Relaxed surfaces of BP (P63mc)

Miller indices refer to the conventional cell with roughly a = 3.2 Å, c = 15.8 Å. A slab's termination, or an adsorbate's site, needn't be the most stable one. Unless it was free, the lattice is the bulk crystal's, which may come from another functional.

A (10-10) slab (48 B and 48 P atoms), relaxed in r2SCAN+rVV10:
96
Lattice="6.3961 0 0 0 15.7455 0 0 0 23.7951" pbc="T T F"
P 3.228 7.22 6.656
P 6.379 7.22 6.656
P 3.639 12.434 6.724
P 5.973 12.434 6.728
B 3.934 5.563 7.146
B 5.672 5.561 7.141
B 3.263 10.654 7.148
B 6.347 10.654 7.149
B 1.605 7.767 7.646
P 1.607 9.81 7.649
P 1.607 1.924 7.724
P 4.805 1.916 7.705
B 4.804 7.794 7.717
P 4.805 9.719 7.708
B 1.607 0.127 8.033
B 4.805 0.128 8.035
B 3.217 2.606 8.594
B 6.392 2.605 8.594
P 3.229 4.56 8.626
P 6.384 4.558 8.615
B 3.241 13.071 8.604
B 6.368 13.071 8.612
P 0.006 15.025 8.602
P 3.207 15.025 8.598
B 1.602 5.225 9.503
P 1.606 7.183 9.517
P 1.61 12.424 9.494
B 4.813 5.211 9.63
P 4.807 7.174 9.583
B 1.608 10.472 9.561
B 4.804 10.488 9.595
P 4.801 12.439 9.6
P 0.005 1.95 10.472
P 3.209 1.954 10.47
B 0.017 7.827 10.482
B 3.197 7.825 10.478
P 0.013 9.807 10.485
P 3.201 9.803 10.485
B 0.006 15.72 10.495
B 3.207 15.724 10.49
B 1.606 2.607 11.393
B 4.806 2.599 11.411
P 1.599 4.565 11.38
P 4.813 4.552 11.447
B 1.614 13.09 11.373
B 4.797 13.095 11.433
P 1.61 15.051 11.393
P 4.801 15.054 11.406
B 3.196 5.212 12.309
P 0.014 7.179 12.332
P 3.199 7.173 12.326
B 0.012 10.48 12.332
B 3.202 10.471 12.331
P 0.016 12.444 12.31
P 3.198 12.426 12.346
B 0.017 5.222 12.36
P 1.608 1.934 13.243
B 1.608 7.845 13.242
B 4.804 7.845 13.227
B 1.611 15.698 13.244
P 4.803 1.929 13.254
P 1.606 9.817 13.262
P 4.806 9.818 13.253
B 4.801 15.699 13.254
P 3.198 4.553 14.143
B 0.016 13.113 14.148
B 0.009 2.62 14.152
B 3.203 2.596 14.157
P 0.014 4.564 14.232
B 3.201 13.072 14.219
P 3.204 15.023 14.184
P 0.01 15.095 14.183
B 1.645 5.197 15.133
B 4.765 5.198 15.116
P 1.612 7.148 15.133
P 4.799 7.149 15.121
B 1.594 10.464 15.134
B 4.817 10.464 15.126
P 1.594 12.41 15.126
P 4.82 12.41 15.112
B 0.006 7.982 15.696
B 3.207 8.005 15.694
P 0.006 9.772 16.018
P 3.208 9.797 16.01
B 3.203 15.57 16.045
B 0.008 0.05 16.058
P 3.204 1.79 16.063
P 0.009 2.019 16.061
B 1.684 2.791 16.591
B 4.729 2.791 16.585
B 0.866 13.39 16.59
B 5.541 13.389 16.584
P 2.05 4.568 17.015
P 4.366 4.57 17.005
P 1.565 15.063 17.02
P 4.843 15.061 17.014

A (11-20) slab (42 B and 42 P atoms), relaxed in r2SCAN+rVV10:
84
Lattice="5.5392 0 0 0 15.7455 0 0 0 23.2341" pbc="T T F"
P 1.785 4.619 6.661
P 3.595 7.211 6.657
P 3.754 12.492 6.661
P 1.944 15.084 6.657
P 0.033 1.903 6.8
P 5.506 9.776 6.8
B 1.69 2.777 7.132
B 3.471 5.37 7.147
B 3.849 10.649 7.132
B 2.068 13.243 7.147
B 0.287 0.09 7.192
B 5.252 7.963 7.192
P 2.821 1.942 8.408
B 4.639 2.614 8.413
P 4.633 4.557 8.406
B 0.915 5.231 8.403
P 0.916 7.172 8.419
B 2.746 7.851 8.393
P 2.718 9.815 8.408
B 0.9 10.487 8.413
P 0.906 12.429 8.406
B 4.624 13.104 8.403
P 4.624 15.045 8.419
B 2.793 15.724 8.393
P 0.014 1.956 10.017
B 1.857 2.617 10.022
P 1.843 4.573 10.006
B 3.684 5.233 10.021
P 3.673 7.192 10.005
B 5.519 7.848 10.029
P 5.525 9.828 10.017
B 3.683 10.49 10.022
P 3.696 12.446 10.006
B 1.855 13.106 10.021
P 1.866 15.065 10.005
B 0.02 15.721 10.029
P 2.79 1.953 11.617
B 4.635 2.614 11.617
P 4.618 4.572 11.617
B 0.923 5.226 11.617
P 0.913 7.186 11.617
B 2.757 7.843 11.617
P 2.749 9.826 11.617
B 0.904 10.487 11.617
P 0.921 12.445 11.617
B 4.617 13.099 11.617
P 4.626 15.059 11.617
B 2.783 15.715 11.617
P 0.014 1.956 13.217
B 1.857 2.617 13.212
P 1.843 4.573 13.228
B 3.684 5.233 13.213
P 3.673 7.192 13.229
B 5.519 7.848 13.205
P 5.525 9.828 13.217
B 3.683 10.49 13.212
P 3.696 12.446 13.228
B 1.855 13.106 13.213
P 1.866 15.065 13.229
B 0.02 15.721 13.205
P 2.821 1.942 14.826
B 4.639 2.614 14.821
P 4.633 4.557 14.828
B 0.915 5.231 14.831
P 0.916 7.172 14.815
B 2.746 7.851 14.841
P 2.718 9.815 14.826
B 0.9 10.487 14.821
P 0.906 12.429 14.828
B 4.624 13.104 14.831
P 4.624 15.045 14.815
B 2.793 15.724 14.841
B 0.287 0.09 16.042
B 5.252 7.963 16.042
B 1.69 2.777 16.102
B 3.471 5.37 16.087
B 3.849 10.649 16.102
B 2.068 13.243 16.087
P 0.033 1.903 16.434
P 5.506 9.776 16.434
P 1.785 4.619 16.573
P 3.595 7.211 16.577
P 3.754 12.492 16.573
P 1.944 15.084 16.577

A (10-11) slab (48 B and 48 P atoms), relaxed in r2SCAN+rVV10 with the first 48 atoms held:
96
Lattice="6.3961 0 0 1.599 15.9872 0 0 0 23.5308" pbc="T T F"
B 3.198 4.848 9.549
B 6.396 4.848 9.549
B 3.198 15.498 9.548
B 6.396 15.498 9.548
P 1.599 1.466 9.891
P 4.797 1.466 9.891
P 3.198 6.779 9.889
P 6.396 6.779 9.889
B 1.599 12.762 10.004
B 4.797 12.762 10.004
P 1.599 14.693 10.343
P 4.797 14.693 10.343
B 3.198 10.029 10.46
B 6.396 10.029 10.46
P 3.198 11.958 10.8
P 6.396 11.958 10.8
B 3.198 1.955 10.915
B 6.396 1.955 10.915
B 1.599 7.265 10.912
B 4.797 7.265 10.912
P 3.198 3.884 11.254
P 6.396 3.884 11.254
P 1.599 9.219 11.255
P 4.797 9.219 11.255
B 1.599 4.369 12.277
B 4.797 4.369 12.277
B 1.599 15.019 12.275
B 4.797 15.019 12.275
P 3.198 0.986 12.619
P 6.396 0.986 12.619
P 1.599 6.299 12.616
P 4.797 6.299 12.616
B 3.198 12.282 12.731
B 6.396 12.282 12.731
P 3.198 14.213 13.071
P 6.396 14.213 13.071
B 1.599 9.549 13.188
B 4.797 9.549 13.188
P 1.599 11.478 13.527
P 4.797 11.478 13.527
B 1.599 1.476 13.643
B 4.797 1.476 13.643
B 3.198 6.785 13.639
B 6.396 6.785 13.639
P 1.599 3.405 13.982
P 4.797 3.405 13.982
P 3.198 8.74 13.983
P 6.396 8.74 13.983
P 1.565 7.292 7.073
P 4.835 7.292 7.074
B 3.2 0.089 7.156
B 6.396 0.086 7.156
P 3.199 1.909 7.169
P 6.396 1.904 7.158
B 0.866 5.563 7.217
B 5.533 5.562 7.216
B 3.2 13.263 7.448
B 6.397 13.262 7.485
P 3.2 15.142 7.544
P 6.396 15.142 7.554
P 1.606 12.42 7.938
P 4.792 12.417 7.937
B 1.608 10.534 8.003
B 4.795 10.532 7.998
B 3.199 7.632 8.131
B 1.591 2.424 8.155
B 4.805 2.425 8.155
B 6.398 7.763 8.181
P 3.201 9.609 8.423
P 1.597 4.345 8.503
P 4.799 4.346 8.501
P 6.399 9.678 8.515
B 3.174 3.865 15.026
B 6.42 3.866 15.025
B 3.197 14.466 14.99
B 6.396 14.531 15.018
P 1.598 0.368 15.346
P 4.796 0.51 15.391
P 3.197 5.787 15.376
P 6.397 5.789 15.375
B 1.613 11.864 15.518
B 4.783 11.865 15.52
B 3.199 9.114 15.942
P 1.596 13.788 15.882
P 4.799 13.788 15.879
B 6.395 9.085 15.954
B 3.134 1.215 16.051
B 6.458 1.216 16.051
B 1.599 6.538 16.067
B 4.796 6.531 16.07
P 6.396 11 16.053
P 3.198 11.027 16.255
P 4.789 8.249 16.661
P 1.606 8.254 16.661
P 0.426 2.904 16.766
P 2.768 2.903 16.766

A (10-11) slab (48 B and 48 P atoms), relaxed in r2SCAN+rVV10 with the first 48 atoms held:
96
Lattice="6.3961 0 0 1.599 15.9872 0 0 0 23.5308" pbc="T T F"
B 3.198 4.848 9.549
B 6.396 4.848 9.549
B 3.198 15.498 9.548
B 6.396 15.498 9.548
P 1.599 1.466 9.891
P 4.797 1.466 9.891
P 3.198 6.779 9.889
P 6.396 6.779 9.889
B 1.599 12.762 10.004
B 4.797 12.762 10.004
P 1.599 14.693 10.343
P 4.797 14.693 10.343
B 3.198 10.029 10.46
B 6.396 10.029 10.46
P 3.198 11.958 10.8
P 6.396 11.958 10.8
B 3.198 1.955 10.915
B 6.396 1.955 10.915
B 1.599 7.265 10.912
B 4.797 7.265 10.912
P 3.198 3.884 11.254
P 6.396 3.884 11.254
P 1.599 9.219 11.255
P 4.797 9.219 11.255
B 1.599 4.369 12.277
B 4.797 4.369 12.277
B 1.599 15.019 12.275
B 4.797 15.019 12.275
P 3.198 0.986 12.619
P 6.396 0.986 12.619
P 1.599 6.299 12.616
P 4.797 6.299 12.616
B 3.198 12.282 12.731
B 6.396 12.282 12.731
P 3.198 14.213 13.071
P 6.396 14.213 13.071
B 1.599 9.549 13.188
B 4.797 9.549 13.188
P 1.599 11.478 13.527
P 4.797 11.478 13.527
B 1.599 1.476 13.643
B 4.797 1.476 13.643
B 3.198 6.785 13.639
B 6.396 6.785 13.639
P 1.599 3.405 13.982
P 4.797 3.405 13.982
P 3.198 8.74 13.983
P 6.396 8.74 13.983
P 1.563 7.292 7.079
P 4.834 7.292 7.078
B 3.199 0.091 7.156
B 6.395 0.088 7.154
P 3.199 1.91 7.168
P 6.395 1.905 7.157
B 0.865 5.562 7.216
B 5.533 5.562 7.215
B 3.199 13.268 7.456
B 6.396 13.264 7.483
P 3.199 15.146 7.546
P 6.396 15.143 7.553
P 1.605 12.416 7.935
P 4.791 12.415 7.936
B 1.607 10.533 7.989
B 4.79 10.532 7.988
B 3.199 7.637 8.134
B 1.591 2.424 8.155
B 4.805 2.425 8.155
B 6.396 7.767 8.182
P 3.198 9.612 8.441
P 1.598 4.345 8.502
P 4.798 4.346 8.5
P 6.396 9.684 8.507
B 3.174 3.866 15.026
B 6.42 3.866 15.026
B 3.198 14.465 14.991
B 6.396 14.531 15.017
P 1.598 0.367 15.346
P 4.797 0.509 15.389
P 3.197 5.787 15.376
P 6.397 5.788 15.376
B 1.592 11.863 15.518
B 4.804 11.863 15.517
B 3.2 9.1 15.949
B 6.395 9.095 15.948
P 1.595 13.786 15.88
P 4.801 13.786 15.878
B 3.134 1.215 16.05
B 6.459 1.214 16.052
B 1.6 6.538 16.068
B 4.797 6.531 16.071
P 3.199 11.018 16.154
P 6.396 11.009 16.163
P 4.797 8.248 16.666
P 1.6 8.252 16.663
P 0.428 2.902 16.766
P 2.769 2.902 16.765

A (21-30) slab (60 B and 60 P atoms), relaxed in r2SCAN+rVV10:
120
Lattice="8.4612 0 0 0 15.7455 0 0 0 24.108" pbc="T T F"
P 0.032 1.915 6.821
P 1.785 4.628 6.997
P 1.938 15.086 7.022
B 0.219 0.113 7.223
B 1.603 2.798 7.432
P 3.563 7.21 7.358
P 3.719 12.487 7.381
B 1.982 13.254 7.523
B 3.341 5.363 7.799
P 5.419 9.768 7.845
P 5.466 1.924 7.89
B 3.731 10.644 7.864
P 7.195 4.628 8.069
P 7.242 15.044 8.148
B 5.543 0.132 8.187
B 7.25 2.674 8.175
B 5.094 7.944 8.196
P 0.542 7.258 8.433
B 0.53 5.289 8.498
P 0.584 12.404 8.493
B 7.33 13.198 8.511
B 0.672 10.543 8.844
P 2.459 1.954 8.908
B 2.364 7.813 8.888
P 2.384 9.763 8.87
B 2.438 15.734 8.889
B 4.244 2.614 9.259
P 4.26 4.56 9.256
B 4.237 13.115 9.251
P 4.225 15.06 9.269
B 6.069 5.205 9.574
P 6.057 7.148 9.619
B 6.034 10.475 9.601
P 6.02 12.42 9.616
P 7.86 1.971 9.931
B 7.869 7.824 9.935
P 7.818 9.781 9.958
B 7.88 15.742 9.999
P 1.188 4.595 10.247
B 1.204 2.631 10.302
P 1.228 15.074 10.294
B 1.232 13.122 10.354
B 3 5.228 10.644
P 3.007 7.186 10.639
B 3.024 10.493 10.674
P 3.034 12.445 10.657
P 4.847 1.949 11.01
B 4.82 7.836 11.009
P 4.834 9.815 11.01
B 4.835 15.72 11.028
B 6.665 2.607 11.349
P 6.656 4.563 11.336
B 6.654 13.102 11.384
P 6.65 15.058 11.357
B 0.004 5.227 11.683
P 8.457 7.184 11.687
B 8.459 10.487 11.712
P 0.003 12.441 11.716
P 1.821 1.952 12.048
B 1.806 7.84 12.045
P 1.806 9.825 12.06
B 1.82 15.713 12.063
B 3.629 2.614 12.396
P 3.623 4.568 12.392
B 3.622 13.099 12.425
P 3.63 15.056 12.421
B 5.433 5.23 12.725
P 5.437 7.186 12.751
B 5.422 10.479 12.759
P 5.431 12.436 12.772
P 7.253 1.942 13.098
B 7.253 7.847 13.08
P 7.24 9.822 13.098
B 7.267 15.709 13.099
B 0.602 2.62 13.434
P 0.592 4.572 13.451
B 0.626 13.101 13.464
P 0.619 15.058 13.469
B 2.394 5.249 13.754
P 2.398 7.201 13.814
B 2.422 10.504 13.806
P 2.438 12.468 13.861
P 4.269 1.909 14.15
B 4.208 7.869 14.109
P 4.227 9.844 14.177
B 4.219 15.697 14.173
B 6.053 2.602 14.507
P 6.068 4.547 14.492
B 6.018 13.078 14.534
P 6.03 15.02 14.489
P 7.863 7.187 14.839
B 7.844 10.486 14.85
B 7.851 5.242 14.857
P 7.828 12.433 14.852
P 1.243 1.89 15.238
B 1.188 7.861 15.219
P 1.167 9.827 15.2
B 1.262 15.686 15.22
B 2.954 2.67 15.264
P 3.042 4.531 15.615
B 4.757 5.325 15.597
B 3.096 13.162 15.61
P 3.084 15.131 15.675
B 6.993 0.071 15.912
B 6.545 8.004 15.921
B 4.837 10.547 15.934
P 4.846 7.171 15.96
P 4.892 12.501 16.039
B 8.356 2.771 16.244
P 6.622 9.797 16.218
P 6.669 1.895 16.263
B 0.286 13.235 16.309
B 1.645 5.382 16.585
P 8.368 4.614 16.727
B 2.023 10.671 16.676
P 0.063 15.083 16.75
B 3.408 7.986 16.885
P 1.689 7.213 17.086
P 1.841 12.501 17.111
P 3.594 9.788 17.287

A (20-21) slab (96 B and 96 P atoms), relaxed in r2SCAN+rVV10 with the first 88 atoms held:
192
Lattice="6.3961 0 0 1.599 31.6125 0 0 0 25.5393" pbc="T T F"
P 1.599 9.567 10.443
P 4.797 9.567 10.443
P 1.599 30.627 10.441
P 4.797 30.627 10.441
B 3.198 20.751 10.499
B 6.396 20.751 10.499
B 3.198 2.301 10.73
B 6.396 2.301 10.73
P 3.198 22.703 10.671
P 6.396 22.703 10.671
P 3.198 4.252 10.902
P 6.396 4.252 10.902
B 1.599 15.433 10.958
B 4.797 15.433 10.958
B 3.198 25.99 10.96
B 6.396 25.99 10.96
P 1.599 17.41 11.132
P 4.797 17.41 11.132
P 3.198 27.941 11.132
P 6.396 27.941 11.132
B 3.198 12.746 11.649
B 6.396 12.746 11.649
B 1.599 23.276 11.648
B 4.797 23.276 11.648
P 3.198 14.699 11.821
P 6.396 14.699 11.821
P 1.599 25.252 11.822
P 4.797 25.252 11.822
B 1.599 4.823 11.879
B 4.797 4.823 11.879
P 1.599 6.776 12.051
P 4.797 6.776 12.051
B 3.198 17.986 12.11
B 6.396 17.986 12.11
B 1.599 10.063 12.34
B 4.797 10.063 12.34
P 3.198 19.937 12.281
P 6.396 19.937 12.281
B 1.599 31.118 12.338
B 4.797 31.118 12.338
P 3.198 1.482 12.512
P 6.396 1.482 12.512
P 1.599 12.014 12.511
P 4.797 12.014 12.511
B 3.198 7.348 13.028
B 6.396 7.348 13.028
B 3.198 28.431 13.028
B 6.396 28.431 13.028
P 3.198 9.325 13.201
P 6.396 9.325 13.201
P 3.198 30.384 13.2
P 6.396 30.384 13.2
B 1.599 20.508 13.258
B 4.797 20.508 13.258
P 1.599 22.461 13.43
P 4.797 22.461 13.43
B 1.599 2.059 13.489
B 4.797 2.059 13.489
P 1.599 4.01 13.661
P 4.797 4.01 13.661
B 3.198 15.191 13.717
B 6.396 15.191 13.717
B 1.599 25.748 13.719
B 4.797 25.748 13.719
P 3.198 17.167 13.891
P 6.396 17.167 13.891
P 1.599 27.699 13.891
P 4.797 27.699 13.891
B 1.599 12.504 14.408
B 4.797 12.504 14.408
B 3.198 23.033 14.407
B 6.396 23.033 14.407
B 3.198 4.58 14.638
B 6.396 4.58 14.638
P 1.599 14.456 14.58
P 4.797 14.456 14.58
P 3.198 25.01 14.581
P 6.396 25.01 14.581
P 3.198 6.533 14.809
P 6.396 6.533 14.809
B 1.599 17.744 14.869
B 4.797 17.744 14.869
P 1.599 19.695 15.04
P 4.797 19.695 15.04
B 3.198 9.82 15.099
B 6.396 9.82 15.099
B 3.198 30.875 15.097
B 6.396 30.875 15.097
P 3.199 1.968 7.058
P 6.395 1.968 7.058
B 3.199 0.159 7.17
B 6.395 0.159 7.17
P 3.198 30.882 7.64
P 6.396 30.879 7.648
B 3.198 29 7.727
B 6.396 28.996 7.744
P 1.563 22.976 7.829
P 4.834 22.977 7.828
B 1.599 2.616 7.963
B 4.797 2.617 7.963
B 5.532 21.264 8.113
B 7.261 21.264 8.114
P 1.599 4.549 8.174
P 4.797 4.548 8.177
P 1.604 28.167 8.248
P 4.793 28.167 8.248
P 3.198 17.628 8.378
P 6.396 17.623 8.369
B 1.606 26.292 8.446
B 4.791 26.292 8.445
B 3.198 15.816 8.521
B 6.396 15.813 8.521
B 3.199 23.414 8.85
B 6.396 23.547 8.885
P 1.6 14.92 8.99
P 4.796 14.92 8.991
P 3.198 25.413 8.983
P 6.396 25.488 9.037
B 3.198 5.154 9.09
B 6.397 5.154 9.09
B 1.6 13.043 9.063
B 4.797 13.044 9.066
P 3.198 7.126 9.265
P 6.396 7.125 9.265
B 1.592 18.22 9.321
B 4.805 18.221 9.32
P 1.598 20.162 9.5
P 4.798 20.163 9.498
P 3.198 12.244 9.616
P 6.396 12.244 9.615
B 3.198 31.391 9.623
B 6.396 31.393 9.626
P 1.599 1.736 9.76
P 4.797 1.737 9.761
B 3.198 10.368 9.83
B 6.396 10.369 9.83
B 1.599 7.604 10.281
B 4.797 7.603 10.282
B 1.598 28.686 10.297
B 4.798 28.686 10.297
P 1.599 1.181 15.303
P 4.797 1.181 15.303
P 3.198 11.777 15.287
P 6.396 11.777 15.287
B 1.599 7.137 15.747
B 4.797 7.137 15.746
B 1.602 28.262 15.838
B 4.794 28.263 15.837
B 3.198 1.887 16.027
B 6.396 1.887 16.027
P 1.599 9.085 15.951
P 4.797 9.084 15.952
B 3.174 20.248 16.04
B 6.42 20.248 16.04
P 1.599 30.226 16.018
P 4.797 30.227 16.018
P 3.197 22.194 16.226
P 6.397 22.195 16.225
P 3.198 3.712 16.538
P 6.396 3.712 16.538
B 1.599 14.872 16.472
B 4.797 14.94 16.492
B 3.199 25.559 16.505
B 6.395 25.555 16.508
P 3.199 27.494 16.609
P 6.396 27.49 16.582
P 1.598 16.786 16.662
P 4.797 16.931 16.692
B 1.599 23.005 16.849
B 4.797 22.998 16.852
B 1.599 4.432 17.198
B 4.797 4.432 17.198
B 3.205 12.316 17.231
B 6.389 12.316 17.231
B 3.134 17.691 17.289
B 6.459 17.692 17.292
P 1.601 24.767 17.286
P 4.796 24.763 17.287
P 3.203 14.265 17.408
P 6.391 14.265 17.408
P 1.599 6.271 17.604
P 4.797 6.272 17.605
B 1.599 9.608 17.88
B 4.797 9.605 17.88
P 2.768 19.435 17.854
P 6.823 19.434 17.857
P 1.599 11.539 17.965
P 4.797 11.533 17.983
B 3.197 7.062 18.229
B 6.397 7.062 18.229
P 3.198 8.82 18.665
P 6.396 8.82 18.665
